Relaxed point defects in Ir4Ge6Te3Se3 (R-3)

Each is one defect in a periodic cell, named by the atoms that it adds and removes. Nearby atoms may have rearranged, and its site needn't be the most stable one. Unless it was free, the lattice is the bulk crystal's, which may come from another functional.

Ir in place of one Te atom (Ge24Ir17Se12Te11, charge +2, atomic moments summing to 2.6 μB), relaxed in r2SCAN+rVV10:
64
Lattice="-6.1884 -10.7185 0 -12.3767 0 0 0 -7.1457 -10.2436" pbc="T T T"
Se -11.476 -16.298 -10.229
Se -4.065 -10.998 -10.189
Se -7.02 -8.75 -10.233
Te -15.471 -17.12 -9.211
Te -13.232 -10.209 -9.184
Ir -8.484 -15.605 -9.032
Ir -12.363 -14.307 -8.966
Ir -6.261 -14.327 -8.944
Ir -9.215 -9.001 -8.914
Ir -3.139 -8.944 -8.912
Ge -4.235 -12.957 -8.599
Ge -9.085 -11.372 -8.609
Ge -5.275 -7.898 -8.613
Ge -1.99 -7.052 -7.868
Ge -17.544 -16.146 -7.788
Ge -10.26 -14.33 -7.709
Ge -11.32 -8.921 -7.749
Ge -13.406 -12.564 -7.643
Ge -7.2 -5.353 -7.644
Ge -7.106 -13.683 -6.753
Ge -3.261 -10.086 -6.787
Ge -8.168 -8.552 -6.791
Ir -15.524 -12.473 -6.489
Ir -9.188 -12.518 -6.495
Ir -6.194 -7.225 -6.492
Ir -12.355 -7.159 -6.449
Te -11.482 -11.26 -6.2
Te -3.966 -5.84 -6.226
Te -9.267 -4.359 -6.184
Se -5.332 -12.726 -5.167
Se -8.299 -10.475 -5.163
Se -4.875 -9.009 -5.16
Se -13.643 -8.883 -5.132
Se -10.227 -7.418 -5.072
Se -13.199 -5.186 -5.116
Te -9.292 -13.539 -4.083
Te -14.541 -12.02 -4.1
Te -7.05 -6.645 -4.071
Ir -6.17 -10.743 -3.839
Ir -12.309 -10.65 -3.785
Ir -9.34 -5.387 -3.767
Ir -3.02 -5.425 -3.801
Ge -15.252 -7.811 -3.506
Ge -11.469 -4.292 -3.5
Ge -10.327 -9.335 -3.409
Ge -11.334 -12.53 -2.623
Ge -5.137 -5.321 -2.637
Ge -8.217 -3.573 -2.63
Ge -16.495 -10.749 -2.532
Ge -7.187 -8.998 -2.508
Ge -1.008 -1.788 -2.532
Ge -13.235 -10.003 -1.659
Ge -9.39 -6.479 -1.587
Ge -14.394 -4.969 -1.642
Ir -15.372 -8.941 -1.369
Ir -12.401 -3.656 -1.358
Ir -6.172 -3.578 -1.318
Ir -9.233 -8.869 -1.202
Te -5.28 -7.684 -1.1
Te -10.169 -2.293 -1.07
Te -3.037 -0.774 -1.067
Se -14.514 -6.908 -0.035
Se -11.079 -5.425 -0.025
Se -7.488 -5.31 -0.007

Ir in place of one Se atom (Ge24Ir17Se11Te12, charge +1, atomic moments summing to 1.8 μB), loosely relaxed in r2SCAN+rVV10:
64
Lattice="-6.1884 -10.7185 0 -12.3767 0 0 0 -7.1457 -10.2436" pbc="T T T"
Ir -14.681 -13.958 -10.191
Se -7.479 -12.439 -10.213
Se -4.101 -10.972 -10.182
Se -7.046 -8.743 -10.208
Te -15.512 -17.099 -9.177
Te -8.387 -15.587 -9.191
Te -13.253 -10.171 -9.194
Ir -12.477 -14.308 -9.042
Ir -6.164 -14.232 -8.884
Ir -9.255 -8.993 -8.896
Ir -3.168 -8.931 -8.886
Ge -4.128 -12.94 -8.629
Ge -9.077 -11.353 -8.585
Ge -5.302 -7.888 -8.575
Ge -17.556 -16.087 -7.71
Ge -10.349 -14.276 -7.669
Ge -13.478 -12.499 -7.711
Ge -11.363 -8.922 -7.721
Ge -2.046 -7.136 -7.726
Ge -7.26 -5.347 -7.642
Ge -7.089 -13.551 -6.773
Ge -3.309 -10.064 -6.762
Ge -8.22 -8.518 -6.767
Ir -9.225 -12.5 -6.478
Ir -15.525 -12.43 -6.452
Ir -6.239 -7.194 -6.472
Ir -12.381 -7.148 -6.419
Te -11.524 -11.268 -6.203
Te -4.016 -5.836 -6.184
Te -9.273 -4.311 -6.165
Se -5.351 -12.682 -5.152
Se -8.334 -10.464 -5.152
Se -4.923 -8.984 -5.151
Se -13.661 -8.869 -5.091
Se -10.244 -7.397 -5.088
Se -13.233 -5.166 -5.095
Te -9.302 -13.54 -4.071
Te -14.574 -12.001 -4.064
Te -7.067 -6.596 -4.058
Ir -12.337 -10.661 -3.785
Ir -6.194 -10.707 -3.819
Ir -9.36 -5.355 -3.773
Ir -3.052 -5.421 -3.786
Ge -10.35 -9.34 -3.479
Ge -15.251 -7.785 -3.457
Ge -11.497 -4.303 -3.475
Ge -11.349 -12.533 -2.621
Ge -5.165 -5.314 -2.633
Ge -8.248 -3.556 -2.607
Ge -16.518 -10.71 -2.521
Ge -7.207 -8.943 -2.518
Ge -1.023 -1.766 -2.52
Ge -13.258 -10.011 -1.658
Ge -9.474 -6.499 -1.657
Ge -14.395 -5.06 -1.576
Ir -12.42 -3.639 -1.352
Ir -15.369 -8.911 -1.327
Ir -9.313 -8.869 -1.345
Ir -6.198 -3.567 -1.303
Te -5.278 -7.626 -1.054
Te -10.208 -2.259 -1.058
Te -3.073 -0.763 -1.057
Se -11.105 -5.444 -0.058
Se -11.508 -9.149 -0.033

Ir in place of one Se atom (Ge24Ir17Se11Te12, charge -3), relaxed in r2SCAN+rVV10:
64
Lattice="-6.1884 -10.7185 0 -12.3767 0 0 0 -7.1457 -10.2436" pbc="T T T"
Se -7.468 -12.432 -10.22
Se -4.112 -10.912 -10.188
Se -7.042 -8.726 -10.209
Ir -14.758 -14.023 -10.129
Te -15.464 -17.057 -9.229
Te -8.346 -15.599 -9.187
Te -13.272 -10.168 -9.205
Ir -12.306 -14.295 -8.911
Ir -6.143 -14.221 -8.893
Ir -9.251 -8.99 -8.897
Ir -3.18 -8.899 -8.894
Ge -4.102 -12.925 -8.68
Ge -9.132 -11.363 -8.598
Ge -5.303 -7.828 -8.612
Ge -13.795 -12.652 -8.109
Ge -17.525 -16.096 -7.747
Ge -11.352 -8.97 -7.694
Ge -2.03 -7.134 -7.723
Ge -13.369 -16.001 -7.617
Ge -10.312 -14.301 -7.61
Ge -7.075 -13.54 -6.789
Ge -3.387 -10.09 -6.818
Ge -8.226 -8.489 -6.779
Ir -9.198 -12.487 -6.461
Ir -15.583 -12.421 -6.47
Ir -6.241 -7.19 -6.483
Ir -12.357 -7.145 -6.432
Te -15.453 -15.023 -6.175
Te -11.564 -11.301 -6.231
Te -3.978 -5.869 -6.154
Se -4.952 -9.022 -5.198
Se -5.36 -12.708 -5.131
Se -8.342 -10.44 -5.147
Se -13.623 -8.846 -5.071
Se -10.222 -7.392 -5.099
Se -13.21 -5.178 -5.083
Te -9.289 -13.544 -4.055
Te -14.532 -12.015 -4.108
Te -7.035 -6.59 -4.054
Ir -6.21 -10.74 -3.823
Ir -12.294 -10.64 -3.782
Ir -9.344 -5.353 -3.771
Ir -3.023 -5.413 -3.756
Ge -10.307 -9.35 -3.492
Ge -15.117 -7.738 -3.369
Ge -11.492 -4.341 -3.446
Ge -11.339 -12.511 -2.617
Ge -5.127 -5.311 -2.601
Ge -8.23 -3.542 -2.628
Ge -16.521 -10.765 -2.549
Ge -7.15 -8.928 -2.495
Ge -1.016 -1.801 -2.505
Ge -13.237 -9.917 -1.692
Ge -9.439 -6.488 -1.643
Ge -14.392 -5.16 -1.481
Ir -15.397 -9.008 -1.42
Ir -9.282 -8.863 -1.353
Ir -12.411 -3.669 -1.337
Ir -6.198 -3.548 -1.311
Te -10.192 -2.301 -1.069
Te -3.053 -0.745 -1.058
Te -5.173 -7.599 -1.044
Se -11.499 -9.126 -0.04
Se -11.084 -5.436 -0.007

Ir in place of one Se atom (Ge24Ir17Se11Te12, charge +2, atomic moments summing to 1 μB), loosely relaxed in r2SCAN+rVV10:
64
Lattice="-6.1884 -10.7185 0 -12.3767 0 0 0 -7.1457 -10.2436" pbc="T T T"
Ir -14.696 -13.928 -10.175
Se -7.48 -12.435 -10.211
Se -4.1 -10.974 -10.184
Se -7.038 -8.742 -10.21
Te -15.513 -17.103 -9.172
Te -8.384 -15.581 -9.193
Te -13.252 -10.169 -9.205
Ir -12.503 -14.35 -9.08
Ir -6.165 -14.225 -8.881
Ir -9.248 -8.993 -8.897
Ir -3.165 -8.935 -8.884
Ge -4.148 -12.921 -8.61
Ge -9.066 -11.35 -8.579
Ge -5.297 -7.898 -8.565
Ge -17.555 -16.081 -7.709
Ge -10.347 -14.273 -7.68
Ge -13.497 -12.504 -7.726
Ge -11.358 -8.927 -7.724
Ge -2.047 -7.137 -7.726
Ge -7.268 -5.363 -7.637
Ge -7.092 -13.554 -6.767
Ge -3.3 -10.061 -6.754
Ge -8.22 -8.521 -6.761
Ir -9.234 -12.5 -6.478
Ir -6.233 -7.199 -6.46
Ir -15.531 -12.43 -6.446
Ir -12.376 -7.15 -6.42
Te -11.533 -11.276 -6.211
Te -4.016 -5.832 -6.188
Te -9.271 -4.31 -6.166
Se -8.335 -10.468 -5.15
Se -5.352 -12.679 -5.149
Se -4.913 -8.979 -5.141
Se -13.66 -8.874 -5.096
Se -10.234 -7.404 -5.094
Se -13.231 -5.158 -5.112
Te -9.29 -13.533 -4.071
Te -14.587 -11.998 -4.058
Te -7.064 -6.594 -4.049
Ir -12.34 -10.67 -3.787
Ir -6.19 -10.701 -3.819
Ir -9.359 -5.355 -3.779
Ir -3.041 -5.415 -3.794
Ge -10.344 -9.349 -3.489
Ge -15.242 -7.784 -3.455
Ge -11.495 -4.288 -3.489
Ge -11.342 -12.538 -2.626
Ge -5.159 -5.306 -2.639
Ge -8.25 -3.56 -2.601
Ge -7.21 -12.471 -2.517
Ge -16.518 -10.698 -2.511
Ge -7.207 -8.947 -2.514
Ge -13.276 -10.053 -1.666
Ge -9.483 -6.501 -1.664
Ge -14.398 -5.052 -1.57
Ir -12.427 -3.634 -1.365
Ir -15.348 -8.901 -1.306
Ir -9.316 -8.87 -1.34
Ir -6.195 -3.565 -1.304
Te -10.207 -2.261 -1.053
Te -3.075 -0.767 -1.052
Te -5.264 -7.605 -1.048
Se -11.132 -5.466 -0.092
Se -11.489 -9.148 -0.005

Ir in place of one Se atom (Ge24Ir17Se11Te12, charge -2, atomic moments summing to 0.7 μB), relaxed in r2SCAN+rVV10:
64
Lattice="-6.1884 -10.7185 0 -12.3767 0 0 0 -7.1457 -10.2436" pbc="T T T"
Se -7.462 -12.433 -10.217
Se -4.093 -10.935 -10.193
Se -7.044 -8.724 -10.219
Ir -14.683 -14.045 -10.143
Te -15.481 -17.066 -9.217
Te -8.347 -15.597 -9.194
Te -13.27 -10.164 -9.207
Ir -12.344 -14.277 -8.927
Ir -6.134 -14.226 -8.896
Ir -9.251 -8.987 -8.901
Ir -3.178 -8.905 -8.895
Ge -4.033 -12.975 -8.709
Ge -9.115 -11.36 -8.603
Ge -5.301 -7.836 -8.605
Ge -13.571 -12.55 -7.837
Ge -17.531 -16.092 -7.736
Ge -11.359 -8.936 -7.722
Ge -2.036 -7.131 -7.728
Ge -13.389 -16.008 -7.629
Ge -10.305 -14.303 -7.639
Ge -7.07 -13.536 -6.797
Ge -3.354 -10.08 -6.804
Ge -8.221 -8.499 -6.78
Ir -9.201 -12.496 -6.472
Ir -15.546 -12.426 -6.469
Ir -6.24 -7.189 -6.485
Ir -12.366 -7.143 -6.429
Te -11.538 -11.281 -6.227
Te -3.983 -5.859 -6.169
Te -9.264 -4.308 -6.17
Se -5.353 -12.698 -5.153
Se -8.34 -10.447 -5.155
Se -4.94 -9.007 -5.183
Se -13.646 -8.858 -5.091
Se -10.233 -7.392 -5.091
Se -13.221 -5.177 -5.082
Te -9.289 -13.55 -4.061
Te -14.553 -12.015 -4.091
Te -7.044 -6.592 -4.059
Ir -12.317 -10.653 -3.79
Ir -6.206 -10.732 -3.827
Ir -9.349 -5.355 -3.769
Ir -3.038 -5.424 -3.765
Ge -10.335 -9.341 -3.486
Ge -15.198 -7.766 -3.42
Ge -11.497 -4.34 -3.45
Ge -11.341 -12.521 -2.622
Ge -5.137 -5.313 -2.605
Ge -8.237 -3.549 -2.617
Ge -16.524 -10.757 -2.545
Ge -7.174 -8.936 -2.506
Ge -1.022 -1.798 -2.514
Ge -13.255 -9.956 -1.679
Ge -9.447 -6.489 -1.643
Ge -14.407 -5.156 -1.492
Ir -15.409 -8.98 -1.404
Ir -9.3 -8.863 -1.353
Ir -12.416 -3.665 -1.341
Ir -6.198 -3.552 -1.309
Te -5.227 -7.62 -1.058
Te -10.203 -2.289 -1.068
Te -3.062 -0.749 -1.062
Se -11.515 -9.122 -0.043
Se -11.087 -5.428 -0.023

Te in place of one Ge atom (Ge23Ir16Se12Te13, charge -2), loosely relaxed in r2SCAN+rVV10:
64
Lattice="-6.1884 -10.7185 0 -12.3767 0 0 0 -7.1457 -10.2436" pbc="T T T"
Se -11.043 -12.546 -10.198
Se -7.472 -12.441 -10.233
Se -7.047 -8.757 -10.203
Se -4.126 -10.967 -10.1
Se -14.676 -14.1 -10.001
Te -8.386 -15.575 -9.189
Te -13.302 -10.253 -9.22
Te -9.295 -6.408 -9.187
Ir -12.392 -14.301 -8.882
Ir -6.16 -14.219 -8.924
Ir -9.257 -9.005 -8.888
Ir -3.176 -8.917 -8.874
Ge -4.174 -12.905 -8.576
Ge -9.08 -11.368 -8.573
Ge -5.314 -7.89 -8.582
Ge -17.531 -16.087 -7.777
Ge -11.4 -8.943 -7.774
Ge -2.037 -7.128 -7.757
Ge -10.337 -14.289 -7.613
Ge -13.406 -12.526 -7.595
Ge -7.243 -5.354 -7.618
Ge -7.072 -13.517 -6.814
Ge -3.271 -10.066 -6.77
Ge -8.246 -8.526 -6.751
Ir -9.212 -12.497 -6.456
Ir -6.251 -7.224 -6.468
Ir -12.369 -7.135 -6.463
Ir -15.509 -12.423 -6.441
Te -11.501 -11.259 -6.172
Te -4.033 -5.852 -6.21
Te -9.279 -4.314 -6.183
Se -0.831 -5.066 -5.286
Se -5.37 -12.627 -5.226
Se -4.921 -9 -5.151
Se -8.338 -10.462 -5.128
Se -13.642 -8.869 -5.106
Se -10.237 -7.403 -5.105
Te -14.56 -12.014 -4.056
Te -7.01 -6.591 -4.039
Te -3.071 -2.859 -4.035
Ir -2.987 -5.467 -3.909
Ir -12.324 -10.658 -3.761
Ir -6.199 -10.708 -3.812
Ir -9.311 -5.383 -3.786
Ge -10.351 -9.334 -3.471
Ge -15.342 -7.852 -3.523
Ge -11.495 -4.44 -3.476
Ge -5.015 -5.316 -2.57
Ge -8.204 -3.578 -2.634
Ge -5.137 -1.816 -2.594
Ge -16.525 -10.742 -2.518
Ge -7.211 -8.938 -2.504
Ge -0.98 -1.796 -2.503
Te -13.421 -5.834 -2.176
Ge -13.272 -9.935 -1.669
Ge -9.451 -6.491 -1.646
Ir -15.433 -8.961 -1.345
Ir -9.329 -8.865 -1.343
Ir -12.297 -3.593 -1.33
Ir -6.184 -3.578 -1.304
Te -5.306 -7.675 -1.069
Te -10.158 -2.263 -1.061
Te -3.057 -0.765 -1.046
Se -11.549 -9.098 -0.028

Te in place of one Ge atom (Ge23Ir16Se12Te13, charge -1, atomic moments summing to 0.7 μB), loosely relaxed in r2SCAN+rVV10:
64
Lattice="-6.1884 -10.7185 0 -12.3767 0 0 0 -7.1457 -10.2436" pbc="T T T"
Se -11.028 -12.55 -10.209
Se -7.474 -12.445 -10.231
Se -7.042 -8.75 -10.205
Se -14.604 -14.108 -10.098
Se -4.135 -10.959 -10.097
Te -15.488 -17.127 -9.19
Te -8.375 -15.581 -9.192
Te -13.285 -10.239 -9.225
Ir -12.375 -14.305 -8.907
Ir -6.152 -14.22 -8.912
Ir -9.25 -9.006 -8.886
Ir -3.164 -8.917 -8.875
Ge -4.225 -12.84 -8.555
Ge -9.073 -11.371 -8.571
Ge -5.305 -7.891 -8.583
Ge -17.528 -16.091 -7.76
Ge -11.386 -8.942 -7.763
Ge -2.028 -7.127 -7.751
Ge -10.327 -14.297 -7.619
Ge -13.399 -12.531 -7.615
Ge -7.223 -5.359 -7.631
Ge -7.081 -13.547 -6.8
Ge -3.252 -10.063 -6.765
Ge -8.232 -8.533 -6.753
Ir -9.206 -12.506 -6.453
Ir -6.241 -7.226 -6.468
Ir -15.503 -12.43 -6.449
Ir -12.365 -7.144 -6.448
Te -15.446 -15.04 -6.197
Te -11.499 -11.263 -6.177
Te -4.027 -5.853 -6.209
Se -5.351 -12.658 -5.192
Se -4.922 -9.013 -5.154
Se -13.192 -5.128 -5.196
Se -8.333 -10.47 -5.134
Se -13.646 -8.876 -5.107
Se -10.238 -7.404 -5.095
Te -14.554 -12.018 -4.059
Te -7.028 -6.605 -4.045
Te -3.089 -2.862 -4.038
Ir -3.035 -5.469 -3.882
Ir -12.324 -10.662 -3.766
Ir -6.196 -10.724 -3.811
Ir -9.323 -5.37 -3.792
Ge -10.353 -9.336 -3.468
Ge -15.371 -7.871 -3.544
Ge -11.421 -4.247 -3.537
Ge -5.074 -5.322 -2.584
Ge -8.202 -3.576 -2.635
Ge -5.144 -1.818 -2.596
Ge -16.527 -10.746 -2.515
Ge -7.209 -8.949 -2.505
Ge -1.012 -1.793 -2.5
Te -13.577 -5.749 -2.077
Ge -13.268 -9.953 -1.668
Ge -9.46 -6.495 -1.657
Ir -15.424 -8.961 -1.354
Ir -12.306 -3.608 -1.357
Ir -9.322 -8.87 -1.345
Ir -6.192 -3.576 -1.3
Te -5.306 -7.673 -1.067
Te -10.152 -2.263 -1.052
Te -3.065 -0.767 -1.044
Se -11.534 -9.113 -0.031

Te in place of one Ir atom (Ge24Ir15Se12Te13, charge +1), relaxed in r2SCAN+rVV10:
64
Lattice="-6.1884 -10.7185 0 -12.3767 0 0 0 -7.1457 -10.2436" pbc="T T T"
Se -7.473 -12.44 -10.241
Se -4.056 -10.979 -10.24
Se -7.037 -8.743 -10.228
Te -15.442 -17.138 -9.209
Te -8.384 -15.522 -9.197
Te -13.304 -10.214 -9.197
Ir -12.379 -14.289 -8.951
Ir -6.138 -14.168 -8.905
Ir -9.199 -9.038 -8.912
Ir -3.226 -8.954 -8.91
Ge -4.166 -12.863 -8.599
Ge -9.063 -11.399 -8.606
Ge -5.339 -7.891 -8.604
Ge -17.314 -15.889 -7.812
Ge -11.286 -9.201 -7.826
Ge -2.334 -7.068 -7.808
Ge -7.187 -5.348 -7.656
Ge -10.346 -14.272 -7.647
Ge -13.419 -12.543 -7.648
Ge -7.073 -13.509 -6.761
Ge -3.339 -10.089 -6.76
Ge -8.153 -8.571 -6.769
Te -12.371 -7.153 -6.556
Ir -15.516 -12.452 -6.467
Ir -9.221 -12.496 -6.472
Ir -6.215 -7.205 -6.473
Te -11.523 -11.299 -6.166
Te -4.039 -5.796 -6.155
Te -9.196 -4.315 -6.16
Se -8.309 -10.493 -5.158
Se -4.944 -8.985 -5.153
Se -5.317 -12.671 -5.149
Se -13.917 -9.086 -5.045
Se -9.918 -7.488 -5.035
Se -0.906 -4.886 -5.03
Te -9.327 -13.508 -4.052
Te -14.577 -12.039 -4.05
Te -7.038 -6.611 -4.045
Ir -12.351 -10.674 -3.768
Ir -6.188 -10.715 -3.814
Ir -9.334 -5.36 -3.764
Ir -3.059 -5.392 -3.77
Ge -10.356 -9.362 -3.451
Ge -15.309 -7.781 -3.46
Ge -11.468 -4.288 -3.45
Ge -11.347 -12.525 -2.603
Ge -5.167 -5.336 -2.598
Ge -8.238 -3.558 -2.591
Ge -16.519 -10.718 -2.507
Ge -7.212 -8.956 -2.499
Ge -1.021 -1.765 -2.505
Ge -13.27 -9.974 -1.66
Ge -9.479 -6.502 -1.656
Ge -14.388 -4.956 -1.656
Ir -15.401 -8.919 -1.345
Ir -9.324 -8.875 -1.336
Ir -12.412 -3.633 -1.337
Ir -6.188 -3.566 -1.297
Te -5.313 -7.667 -1.065
Te -10.189 -2.274 -1.055
Te -3.076 -0.759 -1.058
Se -11.532 -9.123 -0.039
Se -14.513 -6.882 -0.043
Se -11.085 -5.421 -0.029

Te in place of one Ir atom (Ge24Ir15Se12Te13, charge +3), relaxed in r2SCAN+rVV10:
64
Lattice="-6.1884 -10.7185 0 -12.3767 0 0 0 -7.1457 -10.2436" pbc="T T T"
Se -4.055 -10.964 -10.232
Se -7.042 -8.747 -10.234
Te -15.44 -17.139 -9.209
Te -8.387 -15.514 -9.203
Te -13.306 -10.223 -9.199
Ir -12.38 -14.292 -8.945
Ir -6.137 -14.176 -8.917
Ir -9.205 -9.039 -8.92
Ir -3.218 -8.946 -8.913
Ge -4.151 -12.867 -8.612
Ge -9.073 -11.412 -8.616
Ge -5.346 -7.877 -8.616
Ge -17.278 -15.864 -7.831
Ge -11.287 -9.246 -7.84
Ge -2.378 -7.032 -7.83
Ge -10.347 -14.273 -7.635
Ge -13.42 -12.545 -7.644
Ge -7.19 -5.349 -7.644
Ge -7.059 -13.481 -6.794
Ge -3.369 -10.094 -6.792
Ge -8.138 -8.595 -6.804
Te -12.375 -7.151 -6.639
Ir -9.211 -12.498 -6.467
Ir -15.521 -12.442 -6.468
Ir -6.225 -7.217 -6.469
Te -11.514 -11.308 -6.154
Te -4.049 -5.805 -6.139
Te -9.2 -4.304 -6.146
Se -5.329 -12.677 -5.149
Se -8.318 -10.475 -5.148
Se -4.921 -8.988 -5.142
Se -13.801 -9.02 -4.997
Se -10.063 -7.425 -4.988
Se -0.895 -4.991 -4.999
Te -9.303 -13.523 -4.054
Te -14.581 -12.002 -4.059
Te -7.062 -6.628 -4.048
Ir -12.338 -10.661 -3.765
Ir -6.187 -10.715 -3.816
Ir -9.356 -5.359 -3.765
Ir -3.051 -5.412 -3.768
Ge -15.309 -7.799 -3.45
Ge -11.483 -4.266 -3.452
Ge -10.335 -9.362 -3.449
Ge -11.349 -12.533 -2.61
Ge -5.168 -5.33 -2.608
Ge -8.227 -3.565 -2.603
Ge -16.527 -10.721 -2.498
Ge -7.204 -8.963 -2.493
Ge -1.021 -1.759 -2.502
Ge -13.264 -9.99 -1.64
Ge -9.46 -6.488 -1.626
Ge -14.396 -4.953 -1.637
Ir -15.402 -8.929 -1.333
Ir -9.315 -8.876 -1.327
Ir -12.413 -3.63 -1.331
Ir -6.186 -3.569 -1.297
Te -5.31 -7.665 -1.078
Te -10.178 -2.284 -1.071
Te -3.083 -0.761 -1.071
Se -11.526 -9.126 -0.026
Se -14.517 -6.888 -0.031
Se -11.088 -5.417 -0.018
Se -7.466 -5.297 0.001

Te in place of one Ir atom (Ge24Ir15Se12Te13, charge -1), loosely relaxed in r2SCAN+rVV10:
64
Lattice="-6.1884 -10.7185 0 -12.3767 0 0 0 -7.1457 -10.2436" pbc="T T T"
Se -11.505 -16.266 -10.226
Se -4.066 -10.981 -10.223
Se -7.046 -8.853 -10.07
Te -15.544 -17.109 -9.175
Te -8.408 -15.566 -9.165
Te -13.301 -10.189 -9.221
Ir -12.416 -14.294 -8.946
Ir -6.172 -14.234 -8.927
Ir -9.3 -8.995 -8.919
Ir -3.197 -8.935 -8.924
Ge -9.178 -11.384 -8.652
Ge -4.203 -12.916 -8.627
Ge -5.303 -7.89 -8.549
Ge -11.411 -8.925 -7.766
Ge -17.576 -16.081 -7.732
Ge -13.444 -12.511 -7.674
Ge -2.103 -7.139 -7.737
Ge -10.389 -14.309 -7.637
Ge -7.244 -5.334 -7.638
Ge -7.1 -13.563 -6.805
Ge -3.353 -10.076 -6.816
Ge -8.189 -8.531 -6.838
Ir -15.592 -12.461 -6.516
Ir -9.241 -12.518 -6.539
Ir -6.253 -7.182 -6.459
Ir -12.429 -7.131 -6.472
Te -11.531 -11.255 -6.327
Te -4.025 -5.846 -6.18
Te -9.29 -4.322 -6.193
Se -8.118 -10.517 -5.403
Se -13.875 -8.815 -5.305
Se -5.356 -12.717 -5.176
Se -4.915 -8.978 -5.139
Se -10.282 -7.359 -5.105
Se -13.253 -5.165 -5.117
Te -9.281 -13.521 -4.106
Te -14.655 -12.055 -4.124
Te -7.088 -6.594 -4.068
Ir -6.167 -10.725 -3.843
Ir -3.08 -5.415 -3.786
Ir -9.369 -5.34 -3.785
Ge -9.846 -9.263 -3.638
Ge -15.293 -7.808 -3.51
Ge -11.496 -4.292 -3.498
Te -12.087 -10.451 -3.398
Ge -5.187 -5.34 -2.627
Ge -8.269 -3.519 -2.638
Ge -7.18 -12.48 -2.54
Ge -16.511 -10.735 -2.536
Ge -7.147 -8.936 -2.518
Ge -4.931 -1.933 -2.43
Ge -9.476 -6.486 -1.661
Ge -14.403 -4.97 -1.674
Ir -12.433 -3.64 -1.377
Ir -15.428 -8.922 -1.349
Ir -9.238 -8.838 -1.329
Ir -6.211 -3.584 -1.3
Ge -13.381 -10.162 -1.234
Te -5.307 -7.646 -1.077
Te -10.207 -2.272 -1.072
Te -2.954 -0.716 -1.02
Se -14.523 -6.899 -0.067
Se -11.13 -5.438 -0.047
Se -7.508 -5.311 -0.012

Te in place of one Ir atom (Ge24Ir15Se12Te13, charge +2, atomic moments summing to 0.8 μB), relaxed in r2SCAN+rVV10:
64
Lattice="-6.1884 -10.7185 0 -12.3767 0 0 0 -7.1457 -10.2436" pbc="T T T"
Se -7.47 -12.441 -10.242
Se -4.056 -10.972 -10.236
Se -7.039 -8.745 -10.231
Te -15.438 -17.138 -9.209
Te -8.387 -15.513 -9.2
Te -13.308 -10.222 -9.2
Ir -12.379 -14.29 -8.947
Ir -6.138 -14.171 -8.91
Ir -9.202 -9.038 -8.915
Ir -3.223 -8.951 -8.912
Ge -4.158 -12.864 -8.605
Ge -9.067 -11.405 -8.61
Ge -5.344 -7.884 -8.609
Ge -17.294 -15.876 -7.826
Ge -11.289 -9.229 -7.84
Ge -2.359 -7.046 -7.828
Ge -10.347 -14.272 -7.639
Ge -13.419 -12.543 -7.644
Ge -7.188 -5.348 -7.649
Ge -7.066 -13.5 -6.773
Ge -3.35 -10.09 -6.774
Ge -8.152 -8.578 -6.781
Te -12.375 -7.153 -6.618
Ir -9.216 -12.496 -6.468
Ir -15.518 -12.447 -6.466
Ir -6.221 -7.21 -6.47
Te -11.518 -11.302 -6.158
Te -9.199 -4.31 -6.151
Te -4.043 -5.802 -6.146
Se -8.315 -10.484 -5.151
Se -5.323 -12.676 -5.147
Se -4.933 -8.986 -5.148
Se -13.856 -9.053 -5.018
Se -9.993 -7.456 -5.009
Se -0.899 -4.944 -5.014
Te -9.317 -13.517 -4.054
Te -14.577 -12.022 -4.054
Te -7.048 -6.616 -4.047
Ir -12.344 -10.667 -3.764
Ir -6.188 -10.715 -3.815
Ir -9.343 -5.36 -3.764
Ir -3.055 -5.403 -3.769
Ge -15.307 -7.791 -3.455
Ge -11.474 -4.281 -3.451
Ge -10.346 -9.362 -3.448
Ge -11.348 -12.529 -2.606
Ge -5.166 -5.333 -2.603
Ge -8.232 -3.561 -2.598
Ge -16.524 -10.719 -2.503
Ge -7.209 -8.959 -2.497
Ge -1.022 -1.764 -2.504
Ge -13.268 -9.98 -1.649
Ge -9.47 -6.496 -1.642
Ge -14.39 -4.956 -1.648
Ir -15.403 -8.923 -1.339
Ir -9.319 -8.875 -1.331
Ir -12.411 -3.632 -1.335
Ir -6.187 -3.568 -1.297
Te -5.313 -7.665 -1.071
Te -10.182 -2.279 -1.064
Te -3.079 -0.759 -1.065
Se -11.529 -9.124 -0.032
Se -14.514 -6.885 -0.036
Se -11.086 -5.42 -0.023
